Relaxed point defects in AgSmTe2 (P21/c)

Each is one defect in a periodic cell, named by the atoms that it adds and removes. Nearby atoms may have rearranged, and its site needn't be the most stable one. Unless it was free, the lattice is the bulk crystal's, which may come from another functional.

One Te vacancy (Ag16Sm16Te31), relaxed in r2SCAN+rVV10:
63
Lattice="-6.4176 8.0168 -7.7666 -6.4176 -8.0168 -7.7666 -8.1602 -24.0504 7.6888" pbc="T T T"
Te -12.277 -0.845 -13.351
Te -10.175 2.243 -11.682
Ag -12.766 -5.324 -11.371
Sm -11.214 -8.273 -10.212
Sm -15.886 -12.394 -9.416
Sm -8.423 3.684 -9.434
Sm -8.373 -4.355 -9.259
Ag -13.692 -10.04 -8.436
Ag -7.045 6.704 -8.11
Ag -6.958 -1.382 -8.044
Te -9.756 -9.887 -7.871
Te -16.944 -17.843 -7.841
Te -10.502 -6.223 -7.837
Te -9.674 -1.756 -7.817
Ag -13.239 -14.731 -7.511
Te -14.717 -12.822 -6.251
Sm -11.685 -11.703 -6.156
Te -7.4 3.146 -6.228
Te -7.433 -4.798 -6.112
Te -13.129 -16.903 -5.651
Te -13.235 -8.949 -5.699
Sm -16.104 -15.722 -5.543
Sm -8.839 -7.662 -5.545
Sm -8.871 0.308 -5.478
Te -5.961 -0.964 -5.419
Ag -14.666 -18.762 -4.334
Ag -7.353 -10.759 -4.278
Te -17.411 -26.255 -3.975
Te -10.035 -18.283 -3.972
Te -10.996 -5.883 -3.983
Te -10.891 -13.841 -3.917
Te -10.03 -10.172 -3.919
Te -3.616 2.231 -3.915
Ag -13.601 -13.34 -3.698
Ag -13.678 -21.358 -3.635
Ag -7.242 -2.516 -3.414
Te -7.657 -6.874 -2.481
Sm -12.172 -24.401 -2.418
Sm -12.092 -16.397 -2.402
Sm -4.854 -8.301 -2.4
Te -15.165 -23.263 -2.338
Te -7.816 -15.295 -2.322
Te -13.565 -27.245 -1.716
Te -13.591 -19.195 -1.723
Te -6.345 -11.156 -1.657
Ag -6.125 -4.382 -1.727
Sm -9.289 -12.34 -1.582
Ag -7.921 -9.105 -0.665
Te -11.397 -22.297 -0.072
Te -10.348 -17.834 -0.104
Te -11.403 -14.25 -0.081
Te -4.14 -6.099 -0.104
Ag -14.154 -30.724 0.205
Ag -6.778 -14.859 0.213
Ag -14.061 -22.873 0.278
Sm -12.552 -19.702 1.416
Sm -12.634 -27.792 1.482
Te -8.257 -12.904 1.507
Sm -5.27 -11.747 1.484
Sm -9.791 -15.707 2.259
Ag -8.309 -18.755 3.541
Te -10.942 -26.256 3.742
Te -8.69 -23.251 5.36
